Relaxed structures from a DFT study of interstitial H at the threading edge (a-type) dislocation in GaN (P63mc)

They can include metastable forms and reference structures, such as a clean host or a free molecule. Learned potentials proposed many of the starting structures, and made any amorphous part.

The defect in the dipole's cell (Ga340HN340, charge +1), relaxed in r2SCAN:
681
Lattice="27.1054 0 -0.0001 1.511 27.6512 -0.0001 0 0 10.3674" pbc="T T T"
Ga 17.973 9.804 0.001
Ga 21.074 9.769 0.001
Ga 24.166 9.847 0.001
Ga 14.91 9.944 -0.001
Ga 27.195 10.044 -0.001
Ga 19.518 12.537 0.004
Ga 22.581 12.559 0.004
Ga 16.495 12.691 0.001
Ga 25.59 12.762 0
Ga 13.5 12.897 -0.001
Ga 21.038 15.248 0.002
Ga 18.051 15.417 0.001
Ga 24.021 15.461 0.001
Ga 15.077 15.664 0.002
Ga 26.983 15.767 0.001
Ga 12.079 15.864 0.001
Ga 2.897 15.974 0.001
Ga 9.046 16.015 0
Ga 5.969 16.056 -0.001
Ga 16.728 18.418 0.007
Ga 25.333 18.479 0.007
Ga 13.698 18.607 0.004
Ga 1.274 18.685 0.004
Ga 10.622 18.748 0.002
Ga 4.379 18.796 0.001
Ga 7.507 18.816 0
Ga 18.836 21.116 0.009
Ga 23.223 21.138 0.009
Ga 2.659 21.491 -0.001
Ga 9.116 21.543 -0.001
Ga 12.334 21.45 -0.001
Ga 5.893 21.559 -0.001
Ga 21.031 23.701 0.011
Ga 17.519 23.902 0.006
Ga 24.552 23.92 0.006
Ga 14.138 24.082 0.001
Ga 27.954 24.106 0.001
Ga 4.199 24.246 -0.001
Ga 10.806 24.23 -0.001
Ga 19.344 26.495 0.002
Ga 22.72 26.497 0.002
Ga 15.937 26.665 0.002
Ga 26.143 26.669 0.002
Ga 2.445 26.845 0
Ga 12.551 26.842 0
N 2.092 7.361 1.95
N 5.211 7.797 1.948
N 6.78 7.808 1.948
N 17.977 9.815 1.946
N 21.077 9.777 1.945
N 24.17 9.857 1.944
N 14.907 9.957 1.946
N 11.878 10.148 1.943
N 27.209 10.056 1.941
N 3.034 10.378 1.921
N 8.943 10.42 1.921
N 5.987 10.652 1.897
N 19.526 12.556 1.939
N 22.573 12.577 1.938
N 16.505 12.708 1.942
N 25.579 12.778 1.94
N 13.511 12.919 1.944
N 1.433 13.07 1.936
N 10.534 13.139 1.936
N 4.437 13.296 1.927
N 7.526 13.316 1.927
N 21.037 15.279 1.925
N 18.053 15.43 1.936
N 24.016 15.473 1.934
N 15.087 15.688 1.946
N 26.969 15.786 1.942
N 12.09 15.883 1.943
N 2.883 15.992 1.939
N 9.058 16.034 1.939
N 5.969 16.071 1.938
N 19.597 18.095 1.922
N 22.463 18.113 1.922
N 16.702 18.442 1.947
N 25.354 18.499 1.946
N 13.688 18.624 1.946
N 1.281 18.697 1.945
N 4.381 18.803 1.945
N 7.51 18.823 1.945
N 10.624 18.759 1.945
H 21.026 20.581 1.924
N 15.478 21.309 1.948
N 26.593 21.35 1.948
N 19.521 1.528 1.964
N 16.193 1.585 1.965
N 22.856 1.572 1.965
N 12.819 1.745 1.964
N 26.249 1.725 1.963
N 2.56 1.91 1.965
N 9.422 1.925 1.966
N 5.995 2.088 1.972
N 17.881 4.277 1.958
N 21.164 4.263 1.958
N 24.472 4.333 1.959
N 14.587 4.371 1.959
N 0.73 4.494 1.961
N 11.243 4.535 1.962
N 4.168 4.707 1.969
N 7.818 4.727 1.97
N 19.524 7.008 1.952
N 22.733 7.029 1.952
N 16.323 7.074 1.953
N 25.955 7.144 1.952
N 13.121 7.214 1.953
N 9.893 7.414 1.95
N 18.585 21.146 1.951
N 23.47 21.168 1.95
N 2.682 21.486 1.952
N 9.113 21.539 1.952
N 12.312 21.45 1.952
N 5.899 21.552 1.952
N 21.031 23.622 1.99
N 17.512 23.881 1.972
N 24.558 23.896 1.972
N 14.134 24.065 1.962
N 27.958 24.084 1.962
N 4.199 24.225 1.96
N 10.807 24.212 1.96
N 7.507 24.27 1.959
N 19.351 26.455 1.973
N 22.713 26.455 1.973
N 15.941 26.635 1.967
N 26.14 26.634 1.966
N 2.443 26.814 1.963
N 12.554 26.816 1.964
N 5.831 26.968 1.965
N 9.18 26.969 1.965
Ga 17.85 0.675 2.592
Ga 21.192 0.673 2.592
Ga 14.47 0.829 2.592
Ga 24.586 0.826 2.592
Ga 0.889 1.003 2.592
Ga 11.083 1.006 2.592
Ga 4.309 1.173 2.589
Ga 7.68 1.175 2.589
Ga 16.216 3.438 2.59
Ga 19.52 3.381 2.591
Ga 22.83 3.422 2.59
Ga 12.88 3.589 2.59
Ga 26.186 3.565 2.59
Ga 2.484 3.752 2.594
Ga 9.498 3.771 2.594
Ga 5.995 3.968 2.595
Ga 17.907 6.121 2.591
Ga 21.135 6.105 2.591
Ga 14.684 6.216 2.59
Ga 24.374 6.175 2.59
Ga 0.53 6.332 2.589
Ga 11.448 6.378 2.588
Ga 3.819 6.532 2.589
Ga 8.174 6.554 2.59
Ga 19.518 8.845 2.594
Ga 16.4 8.914 2.594
Ga 22.65 8.865 2.594
Ga 25.759 8.978 2.594
Ga 13.323 9.057 2.593
Ga 1.701 9.186 2.594
Ga 10.291 9.247 2.593
Ga 4.611 9.554 2.586
Ga 7.378 9.571 2.585
Ga 17.976 11.642 2.595
Ga 21.057 11.6 2.595
Ga 24.134 11.684 2.595
Ga 14.943 11.798 2.593
Ga 27.153 11.895 2.591
Ga 11.945 11.998 2.59
Ga 3.008 12.198 2.589
Ga 8.973 12.241 2.588
Ga 5.988 12.407 2.588
Ga 19.508 14.362 2.597
Ga 22.579 14.382 2.597
Ga 16.496 14.535 2.593
Ga 25.585 14.603 2.592
Ga 13.522 14.765 2.591
Ga 1.439 14.898 2.591
Ga 10.528 14.969 2.59
Ga 4.447 15.098 2.592
Ga 7.507 15.12 2.591
Ga 21.036 17.044 2.601
Ga 18.046 17.232 2.593
Ga 24.024 17.273 2.592
Ga 15.126 17.53 2.594
Ga 26.941 17.618 2.594
Ga 12.113 17.718 2.591
Ga 2.863 17.813 2.593
Ga 5.953 17.891 2.591
Ga 9.051 17.856 2.591
Ga 19.742 19.834 2.607
Ga 22.317 19.852 2.606
Ga 16.94 20.272 2.592
Ga 25.124 20.322 2.593
Ga 1.13 20.52 2.589
Ga 13.845 20.455 2.588
Ga 4.311 20.629 2.589
Ga 10.687 20.589 2.589
Ga 7.504 20.651 2.589
Ga 19.148 22.928 2.603
Ga 22.917 22.946 2.603
Ga 15.752 23.129 2.59
Ga 26.327 23.166 2.59
Ga 2.567 23.315 2.589
Ga 12.428 23.282 2.588
Ga 5.866 23.386 2.589
Ga 9.143 23.373 2.589
Ga 21.031 25.546 2.593
Ga 17.596 25.724 2.593
Ga 24.474 25.735 2.593
Ga 14.202 25.901 2.592
Ga 27.889 25.917 2.592
Ga 4.169 26.065 2.59
Ga 7.506 26.113 2.589
Ga 10.835 26.055 2.59
N 17.912 6.126 4.544
N 21.128 6.112 4.544
N 14.71 6.216 4.543
N 24.348 6.181 4.542
N 0.448 6.323 4.538
N 11.534 6.365 4.539
N 3.561 6.49 4.518
N 8.438 6.511 4.519
N 19.516 8.842 4.538
N 16.403 8.906 4.537
N 22.643 8.862 4.537
N 13.341 9.043 4.535
N 25.741 8.969 4.534
N 1.662 9.168 4.529
N 10.333 9.224 4.53
N 4.539 9.539 4.498
N 7.453 9.556 4.498
N 17.968 11.632 4.534
N 21.056 11.595 4.534
N 24.14 11.674 4.533
N 14.939 11.784 4.535
N 27.157 11.882 4.532
N 11.943 11.979 4.534
N 3.003 12.194 4.521
N 8.979 12.235 4.521
N 5.989 12.372 4.508
N 19.5 14.35 4.528
N 22.588 14.371 4.527
N 16.494 14.529 4.532
N 25.589 14.598 4.53
N 13.518 14.748 4.536
N 1.443 14.89 4.53
N 10.523 14.959 4.531
N 4.452 15.083 4.526
N 7.5 15.104 4.526
N 21.038 17.015 4.512
N 18.085 17.248 4.52
N 23.989 17.291 4.52
N 15.15 17.519 4.539
N 26.919 17.612 4.537
N 12.121 17.709 4.538
N 2.855 17.807 4.536
N 9.049 17.848 4.536
N 5.948 17.886 4.535
N 20.245 19.86 4.503
N 21.815 19.871 4.503
N 17.135 20.25 4.547
N 24.934 20.303 4.547
N 13.905 20.451 4.549
N 28.177 20.521 4.547
N 4.293 20.634 4.545
N 10.703 20.59 4.545
N 7.502 20.655 4.544
N 17.846 0.695 4.559
N 21.195 0.696 4.559
N 14.471 0.85 4.556
N 24.584 0.852 4.555
N 0.886 1.03 4.556
N 11.085 1.028 4.556
N 4.312 1.205 4.56
N 7.675 1.204 4.56
N 19.519 3.395 4.552
N 22.828 3.441 4.551
N 16.218 3.453 4.552
N 12.889 3.603 4.551
N 26.177 3.584 4.551
N 2.47 3.766 4.558
N 9.513 3.78 4.559
N 5.996 4.027 4.571
N 19.206 22.937 4.573
N 22.86 22.957 4.572
N 15.782 23.129 4.559
N 26.298 23.17 4.558
N 2.555 23.33 4.553
N 12.439 23.293 4.553
N 5.862 23.4 4.55
N 9.144 23.386 4.55
N 21.031 25.574 4.569
N 17.604 25.74 4.561
N 24.467 25.756 4.56
N 14.207 25.919 4.557
N 27.882 25.94 4.556
N 4.17 26.091 4.556
N 7.505 26.134 4.554
N 10.833 26.077 4.556
Ga 4.885 7.715 5.083
Ga 7.111 7.731 5.083
Ga 16.188 1.614 5.182
Ga 19.52 1.555 5.183
Ga 22.86 1.604 5.183
Ga 12.818 1.771 5.182
Ga 26.249 1.755 5.182
Ga 2.556 1.936 5.182
Ga 9.426 1.948 5.181
Ga 5.995 2.123 5.178
Ga 17.881 4.293 5.18
Ga 21.162 4.28 5.18
Ga 14.591 4.386 5.178
Ga 24.466 4.353 5.179
Ga 0.711 4.509 5.176
Ga 11.262 4.546 5.175
Ga 4.122 4.736 5.182
Ga 7.867 4.754 5.182
Ga 19.522 7.012 5.181
Ga 22.72 7.034 5.18
Ga 16.333 7.075 5.18
Ga 25.911 7.145 5.178
Ga 13.166 7.21 5.176
Ga 1.946 7.352 5.177
Ga 10.042 7.402 5.177
Ga 17.973 9.804 5.185
Ga 21.074 9.769 5.185
Ga 24.166 9.848 5.185
Ga 14.909 9.944 5.183
Ga 27.195 10.044 5.183
Ga 11.895 10.131 5.181
Ga 3.013 10.375 5.176
Ga 8.968 10.416 5.176
Ga 5.99 10.575 5.164
Ga 19.518 12.538 5.189
Ga 22.581 12.559 5.189
Ga 16.495 12.691 5.185
Ga 25.59 12.762 5.185
Ga 13.5 12.897 5.183
Ga 1.445 13.057 5.181
Ga 10.526 13.125 5.181
Ga 4.452 13.266 5.18
Ga 7.514 13.287 5.18
Ga 21.038 15.245 5.197
Ga 18.05 15.416 5.19
Ga 24.022 15.46 5.19
Ga 15.076 15.663 5.186
Ga 26.983 15.766 5.186
Ga 12.079 15.864 5.185
Ga 2.897 15.974 5.185
Ga 9.046 16.015 5.184
Ga 5.969 16.056 5.183
Ga 19.641 18.077 5.206
Ga 22.422 18.095 5.206
Ga 16.727 18.415 5.196
Ga 25.334 18.476 5.196
Ga 13.698 18.606 5.188
Ga 1.273 18.684 5.189
Ga 10.623 18.748 5.186
Ga 4.378 18.796 5.185
Ga 7.507 18.816 5.184
Ga 18.82 21.132 5.202
Ga 23.24 21.156 5.202
Ga 15.564 21.293 5.189
Ga 26.511 21.339 5.19
Ga 2.658 21.491 5.184
Ga 9.116 21.543 5.183
Ga 12.335 21.45 5.184
Ga 5.893 21.559 5.183
Ga 21.031 23.706 5.201
Ga 17.517 23.906 5.195
Ga 24.554 23.924 5.195
Ga 14.138 24.081 5.186
Ga 27.954 24.105 5.186
Ga 4.199 24.245 5.183
Ga 10.806 24.23 5.183
Ga 7.506 24.286 5.182
Ga 19.344 26.496 5.186
Ga 22.72 26.498 5.186
Ga 15.937 26.666 5.186
Ga 26.143 26.67 5.187
Ga 2.445 26.845 5.184
Ga 12.551 26.841 5.184
Ga 5.835 26.995 5.182
Ga 9.175 26.994 5.182
N 19.521 1.53 7.148
N 16.193 1.587 7.148
N 22.856 1.573 7.148
N 12.818 1.746 7.147
N 26.249 1.725 7.147
N 2.559 1.91 7.149
N 9.422 1.925 7.149
N 17.881 4.278 7.142
N 21.164 4.263 7.142
N 24.472 4.334 7.143
N 14.586 4.371 7.143
N 0.73 4.495 7.145
N 11.243 4.535 7.146
N 19.524 7.009 7.136
N 22.733 7.03 7.136
N 16.323 7.075 7.137
N 25.955 7.144 7.136
N 13.121 7.214 7.137
N 2.092 7.361 7.133
N 9.892 7.414 7.134
N 5.211 7.797 7.131
N 6.78 7.808 7.132
N 17.977 9.816 7.13
N 21.077 9.779 7.129
N 24.17 9.859 7.128
N 14.907 9.957 7.13
N 11.878 10.147 7.127
N 27.21 10.056 7.125
N 3.034 10.378 7.105
N 8.943 10.42 7.105
N 5.987 10.652 7.08
N 19.526 12.561 7.123
N 22.573 12.583 7.123
N 16.504 12.708 7.126
N 25.58 12.778 7.124
N 13.51 12.919 7.127
N 1.434 13.069 7.12
N 10.534 13.138 7.12
N 4.437 13.296 7.111
N 7.526 13.316 7.111
N 21.037 15.295 7.114
N 18.049 15.433 7.122
N 24.02 15.476 7.121
N 15.085 15.688 7.13
N 26.971 15.785 7.126
N 12.089 15.882 7.126
N 2.884 15.992 7.123
N 9.058 16.034 7.122
N 5.969 16.071 7.122
N 19.575 18.118 7.107
N 22.485 18.135 7.107
N 16.695 18.442 7.131
N 25.362 18.499 7.13
N 13.686 18.623 7.13
N 1.283 18.697 7.128
N 4.382 18.803 7.128
N 7.51 18.823 7.128
N 10.624 18.759 7.129
N 18.592 21.152 7.123
N 23.461 21.173 7.122
N 15.493 21.301 7.138
N 26.578 21.343 7.137
N 12.316 21.449 7.136
N 2.678 21.485 7.136
N 9.114 21.539 7.136
N 5.898 21.552 7.136
N 14.136 24.063 7.146
N 27.955 24.082 7.146
N 4.198 24.224 7.144
N 10.808 24.212 7.144
N 7.507 24.269 7.143
N 2.442 26.814 7.147
N 12.554 26.815 7.147
N 5.831 26.968 7.149
N 9.18 26.968 7.149
N 5.995 2.087 7.156
N 4.168 4.707 7.153
N 7.818 4.727 7.154
N 21.031 23.636 7.175
N 17.514 23.884 7.159
N 24.556 23.899 7.158
N 19.351 26.459 7.157
N 22.713 26.459 7.157
N 15.941 26.636 7.15
N 26.14 26.635 7.15
Ga 19.914 19.94 7.701
Ga 22.142 19.957 7.7
Ga 17.849 0.677 7.776
Ga 21.192 0.675 7.776
Ga 14.47 0.83 7.776
Ga 24.586 0.826 7.776
Ga 0.889 1.002 7.776
Ga 11.083 1.006 7.776
Ga 4.308 1.172 7.773
Ga 7.68 1.174 7.773
Ga 16.216 3.439 7.774
Ga 19.52 3.381 7.775
Ga 22.831 3.423 7.774
Ga 12.88 3.589 7.774
Ga 26.186 3.566 7.774
Ga 2.484 3.752 7.778
Ga 9.498 3.77 7.778
Ga 5.995 3.968 7.778
Ga 17.907 6.122 7.775
Ga 21.135 6.106 7.775
Ga 14.685 6.217 7.773
Ga 24.374 6.176 7.774
Ga 0.53 6.332 7.772
Ga 11.448 6.378 7.772
Ga 3.819 6.532 7.773
Ga 8.174 6.554 7.774
Ga 19.519 8.846 7.778
Ga 16.4 8.915 7.778
Ga 22.65 8.866 7.778
Ga 25.758 8.979 7.778
Ga 13.323 9.057 7.777
Ga 1.701 9.186 7.778
Ga 10.291 9.247 7.777
Ga 4.611 9.554 7.77
Ga 7.378 9.571 7.769
Ga 17.977 11.645 7.779
Ga 21.057 11.604 7.779
Ga 24.133 11.687 7.778
Ga 14.943 11.798 7.777
Ga 27.153 11.895 7.775
Ga 11.945 11.998 7.774
Ga 3.008 12.197 7.773
Ga 8.972 12.241 7.772
Ga 5.988 12.407 7.772
Ga 19.509 14.372 7.78
Ga 22.577 14.392 7.78
Ga 16.496 14.537 7.777
Ga 25.585 14.604 7.776
Ga 13.522 14.765 7.775
Ga 1.44 14.898 7.775
Ga 10.528 14.969 7.774
Ga 4.447 15.098 7.775
Ga 7.507 15.12 7.775
Ga 21.036 17.085 7.769
Ga 18.053 17.246 7.779
Ga 24.018 17.288 7.778
Ga 15.125 17.531 7.778
Ga 26.942 17.618 7.778
Ga 12.112 17.718 7.775
Ga 2.864 17.813 7.776
Ga 5.953 17.891 7.775
Ga 9.051 17.856 7.775
Ga 16.976 20.263 7.779
Ga 25.088 20.313 7.779
Ga 1.122 20.519 7.772
Ga 13.853 20.454 7.771
Ga 4.309 20.629 7.772
Ga 10.689 20.589 7.772
Ga 7.504 20.651 7.772
Ga 19.158 22.922 7.785
Ga 22.907 22.94 7.785
Ga 15.757 23.125 7.772
Ga 26.322 23.161 7.773
Ga 2.565 23.314 7.773
Ga 12.43 23.281 7.772
Ga 5.865 23.386 7.772
Ga 9.143 23.373 7.772
Ga 21.031 25.551 7.777
Ga 17.597 25.724 7.777
Ga 24.474 25.736 7.778
Ga 14.203 25.9 7.775
Ga 27.888 25.915 7.776
Ga 4.169 26.065 7.774
Ga 7.506 26.113 7.773
Ga 10.835 26.054 7.773
N 17.846 0.695 9.743
N 21.195 0.695 9.743
N 14.472 0.85 9.74
N 24.584 0.852 9.739
N 0.886 1.03 9.74
N 11.085 1.029 9.74
N 4.312 1.205 9.744
N 7.676 1.205 9.744
N 19.519 3.395 9.736
N 22.828 3.441 9.735
N 16.218 3.453 9.735
N 12.889 3.603 9.735
N 26.177 3.584 9.735
N 2.47 3.766 9.742
N 9.513 3.78 9.742
N 17.912 6.126 9.728
N 21.128 6.112 9.728
N 14.71 6.216 9.726
N 24.348 6.181 9.726
N 0.448 6.323 9.722
N 11.534 6.365 9.723
N 3.561 6.49 9.702
N 8.438 6.511 9.703
N 19.516 8.842 9.722
N 16.403 8.906 9.721
N 22.643 8.862 9.721
N 13.341 9.042 9.719
N 25.741 8.968 9.718
N 1.662 9.167 9.713
N 10.333 9.224 9.714
N 4.539 9.539 9.682
N 7.453 9.556 9.682
N 17.968 11.631 9.717
N 21.056 11.594 9.718
N 24.14 11.673 9.716
N 14.939 11.784 9.719
N 27.157 11.882 9.715
N 11.943 11.979 9.717
N 3.003 12.194 9.704
N 8.979 12.235 9.704
N 5.989 12.372 9.692
N 19.5 14.348 9.711
N 22.588 14.369 9.71
N 16.494 14.528 9.716
N 25.59 14.598 9.715
N 13.518 14.748 9.72
N 1.443 14.89 9.714
N 10.523 14.959 9.715
N 4.452 15.083 9.709
N 7.5 15.104 9.71
N 21.038 17.013 9.688
N 18.085 17.248 9.71
N 23.989 17.291 9.71
N 15.15 17.52 9.724
N 26.92 17.612 9.722
N 12.121 17.709 9.722
N 2.855 17.807 9.72
N 9.049 17.848 9.72
N 5.948 17.886 9.719
N 17.133 20.253 9.737
N 24.935 20.307 9.736
N 13.904 20.451 9.732
N 28.179 20.521 9.73
N 4.294 20.634 9.728
N 10.703 20.59 9.729
N 7.502 20.655 9.727
N 15.781 23.131 9.742
N 26.299 23.172 9.742
N 2.555 23.331 9.736
N 12.439 23.294 9.737
N 5.862 23.401 9.734
N 9.144 23.386 9.734
N 17.604 25.739 9.746
N 24.467 25.755 9.745
N 14.207 25.92 9.74
N 27.883 25.94 9.74
N 4.17 26.091 9.739
N 7.505 26.134 9.738
N 10.833 26.077 9.739
N 5.995 4.027 9.754
N 20.245 19.862 9.754
N 21.814 19.874 9.753
N 19.204 22.933 9.759
N 22.862 22.953 9.758
N 21.031 25.573 9.755
Ga 4.885 7.715 10.266
Ga 7.111 7.731 10.267
Ga 5.99 10.575 10.347
Ga 16.188 1.614 10.366
Ga 19.52 1.554 10.366
Ga 22.86 1.604 10.366
Ga 12.818 1.771 10.366
Ga 26.249 1.755 10.366
Ga 2.556 1.936 10.365
Ga 9.426 1.948 10.365
Ga 5.995 2.123 10.362
Ga 17.881 4.292 10.364
Ga 21.162 4.28 10.364
Ga 14.591 4.386 10.362
Ga 24.466 4.353 10.362
Ga 0.711 4.509 10.359
Ga 11.262 4.546 10.359
Ga 4.122 4.736 10.365
Ga 7.866 4.754 10.366
Ga 19.522 7.011 10.365
Ga 22.72 7.033 10.364
Ga 16.333 7.074 10.363
Ga 25.911 7.144 10.361
Ga 13.166 7.21 10.36
Ga 1.946 7.352 10.361
Ga 10.042 7.402 10.36
Ga 11.895 10.131 10.365
Ga 3.013 10.375 10.36
Ga 8.968 10.416 10.359
Ga 1.445 13.057 10.365
Ga 10.526 13.125 10.365
Ga 4.452 13.266 10.363
Ga 7.514 13.287 10.363
Ga 19.647 18.094 10.36
Ga 22.416 18.112 10.36
Ga 15.564 21.293 10.364
Ga 26.51 21.339 10.364
Ga 7.506 24.286 10.366
Ga 5.835 26.995 10.365
Ga 9.175 26.994 10.365
